Relaxed structures: R-3m CuInO2(01-12) on P42/mnm MgH2(110)

2 cells of CuInO2(01-12) on 2 of MgH2(110), with [01-1-1] along [001]; the film is strained by −1.9% and −4.2% in the plane and +3.5% along its normal. The learned potential PET-MAD placed the film on the substrate, for up to three pairs of terminations. DFT then relaxed up to 6 Å on each side of the interface, with the rest of the substrate held and the rest of the film rigid, and the same atoms of each slab alone.

The interface (18 Cu, 48 H, 18 In, 24 Mg and 36 O atoms), relaxed in r2SCAN+rVV10:
144
Lattice="5.9754 0 0 0 6.3181 0 0 0 56" pbc="T T F"
H 0.012 6.309 6.517
H 2.999 6.309 6.517
Mg 1.504 6.31 7.613
Mg 4.491 6.31 7.613
H 1.497 1.965 7.748
H 4.485 1.965 7.748
H 1.497 4.335 7.727
H 4.485 4.335 7.727
Mg 0.005 3.152 7.975
Mg 2.992 3.152 7.975
H 0.001 6.309 9.031
H 2.989 6.309 9.031
H 0.001 3.158 9.817
H 2.989 3.158 9.817
Mg 0.002 6.312 10.946
Mg 2.99 6.312 10.946
H 1.495 1.239 11.014
H 4.482 1.239 11.014
H 1.495 5.068 11.02
H 4.482 5.068 11.02
Mg 1.494 3.153 11.053
Mg 4.481 3.153 11.053
H 0 3.159 12.23
H 2.988 3.159 12.23
H 0 0 12.922
H 2.988 0 12.922
Mg 1.494 0 14.155
Mg 4.481 0 14.155
H 1.494 1.926 14.155
H 4.481 1.926 14.155
Mg 0 3.159 14.155
Mg 2.988 3.159 14.155
H 1.494 4.392 14.155
H 4.481 4.392 14.155
H 0 0 15.389
H 2.988 0 15.389
H 0 3.159 16.081
H 2.988 3.159 16.081
Mg 0 0 17.314
Mg 2.988 0 17.314
H 1.494 1.233 17.314
H 4.481 1.233 17.314
Mg 1.494 3.159 17.314
Mg 4.481 3.159 17.314
H 1.494 5.085 17.314
H 4.481 5.085 17.314
H 0 3.159 18.548
H 2.988 3.159 18.548
H 0 0 19.24
H 2.988 0 19.24
Mg 2.968 3.211 20.442
H 1.46 4.391 20.39
H 4.514 4.387 20.435
H 1.491 1.922 20.505
Mg 0.014 3.172 20.484
Mg 1.487 6.304 20.463
Mg 4.502 6.315 20.521
H 4.479 1.937 20.587
H 2.967 6.081 21.64
H 0.054 6.228 21.772
H 2.906 3.386 22.317
H 5.968 3.267 22.553
H 4.387 0.986 23.04
Mg 4.329 2.814 23.347
H 1.691 1.342 23.462
Mg 3.014 6.215 23.516
H 1.535 5.139 23.656
Mg 0.163 0.232 23.787
Mg 1.503 3.251 23.927
H 4.668 5.281 24.439
H 5.349 1.923 24.647
H 3.188 3.123 24.748
O 0.8 0.239 25.807
O 0.835 3.509 25.83
In 5.563 1.892 26.492
In 5.484 5.026 26.464
Cu 2.458 0.237 26.578
Cu 2.503 3.53 26.634
O 4.195 0.313 27.131
O 4.248 3.46 27.208
O 0.102 1.868 28.604
O 0.091 5.06 28.595
Cu 1.808 1.892 29.239
Cu 1.804 5.032 29.214
In 4.769 0.302 29.271
In 4.804 3.467 29.293
O 3.491 1.887 29.934
O 3.481 5.04 29.934
O 5.285 0.3 31.417
O 5.285 3.459 31.417
Cu 1 0.31 32.063
In 3.988 1.884 32.065
Cu 1 3.469 32.063
In 3.988 5.043 32.065
O 2.688 0.309 32.713
O 2.688 3.468 32.713
O 4.409 1.879 34.227
O 4.409 5.038 34.227
In 3.111 0.304 34.874
Cu 0.123 1.889 34.872
In 3.111 3.463 34.874
Cu 0.123 5.048 34.872
O 1.812 1.889 35.523
O 1.812 5.048 35.523
O 3.533 0.3 37.036
O 3.533 3.459 37.036
Cu 5.222 0.31 37.682
In 2.235 1.884 37.684
Cu 5.222 3.469 37.682
In 2.235 5.043 37.684
O 0.935 0.309 38.332
O 0.935 3.468 38.332
O 2.656 1.879 39.846
O 2.656 5.038 39.846
In 1.358 0.304 40.493
Cu 4.346 1.889 40.491
In 1.358 3.463 40.493
Cu 4.346 5.048 40.491
O 0.059 1.889 41.142
O 0.059 5.048 41.142
O 1.78 0.3 42.655
O 1.78 3.459 42.655
Cu 3.469 0.31 43.301
In 0.482 1.884 43.303
Cu 3.469 3.469 43.301
In 0.482 5.043 43.303
O 5.158 0.309 43.951
O 5.158 3.468 43.951
O 1.001 1.885 45.422
O 1.001 5.044 45.422
Cu 2.709 1.886 46.016
Cu 2.709 5.045 46.016
In 5.712 0.307 46.106
In 5.712 3.466 46.106
O 4.396 1.885 46.675
O 4.396 5.044 46.675
O 0.138 0.304 48.293
O 0.138 3.463 48.293
Cu 1.891 0.306 48.827
In 4.698 1.886 48.822
Cu 1.891 3.465 48.827
In 4.698 5.045 48.822
O 3.572 0.306 49.533
O 3.572 3.465 49.533

The strained slab of R-3m CuInO2(01-12) alone (18 Cu, 18 In and 36 O atoms), relaxed in r2SCAN+rVV10:
72
Lattice="5.9754 0 0 0 6.3181 0 0 0 38.4" pbc="T T F"
O 0.936 0.291 7.355
O 0.936 3.45 7.355
Cu 2.619 0.291 8.049
Cu 2.619 3.45 8.049
In 5.785 1.871 8.065
In 5.785 5.03 8.065
O 4.368 0.291 8.583
O 4.368 3.45 8.583
O 0.106 1.87 10.202
O 0.106 5.029 10.202
In 4.769 0.291 10.781
In 4.769 3.45 10.781
Cu 1.793 1.87 10.862
Cu 1.793 5.029 10.862
O 3.502 1.871 11.454
O 3.502 5.03 11.454
O 5.311 0.288 12.934
O 5.311 3.447 12.934
Cu 1.025 0.298 13.579
In 4.013 1.872 13.581
Cu 1.025 3.457 13.579
In 4.013 5.032 13.581
O 2.714 0.298 14.229
O 2.714 3.457 14.229
O 4.434 1.868 15.743
O 4.434 5.027 15.743
In 3.137 0.293 16.39
Cu 0.149 1.878 16.388
In 3.137 3.452 16.39
Cu 0.149 5.037 16.388
O 1.837 1.877 17.039
O 1.837 5.036 17.039
O 3.558 0.288 18.553
O 3.558 3.447 18.553
Cu 5.248 0.298 19.198
In 2.26 1.872 19.2
Cu 5.248 3.457 19.198
In 2.26 5.032 19.2
O 0.961 0.298 19.848
O 0.961 3.457 19.848
O 2.682 1.868 21.362
O 2.682 5.027 21.362
In 1.384 0.293 22.009
Cu 4.371 1.878 22.007
In 1.384 3.452 22.009
Cu 4.371 5.037 22.007
O 0.084 1.877 22.658
O 0.084 5.036 22.658
O 1.805 0.288 24.172
O 1.805 3.447 24.172
Cu 3.495 0.298 24.817
In 0.507 1.872 24.819
Cu 3.495 3.457 24.817
In 0.507 5.032 24.819
O 5.183 0.298 25.467
O 5.183 3.457 25.467
O 1.027 1.874 26.938
O 1.027 5.033 26.938
Cu 2.734 1.875 27.532
Cu 2.734 5.034 27.532
In 5.738 0.295 27.622
In 5.738 3.454 27.622
O 4.421 1.874 28.191
O 4.421 5.033 28.191
O 0.163 0.293 29.809
O 0.163 3.452 29.809
Cu 1.916 0.294 30.343
In 4.723 1.875 30.338
Cu 1.916 3.453 30.343
In 4.723 5.034 30.338
O 3.597 0.295 31.049
O 3.597 3.454 31.049
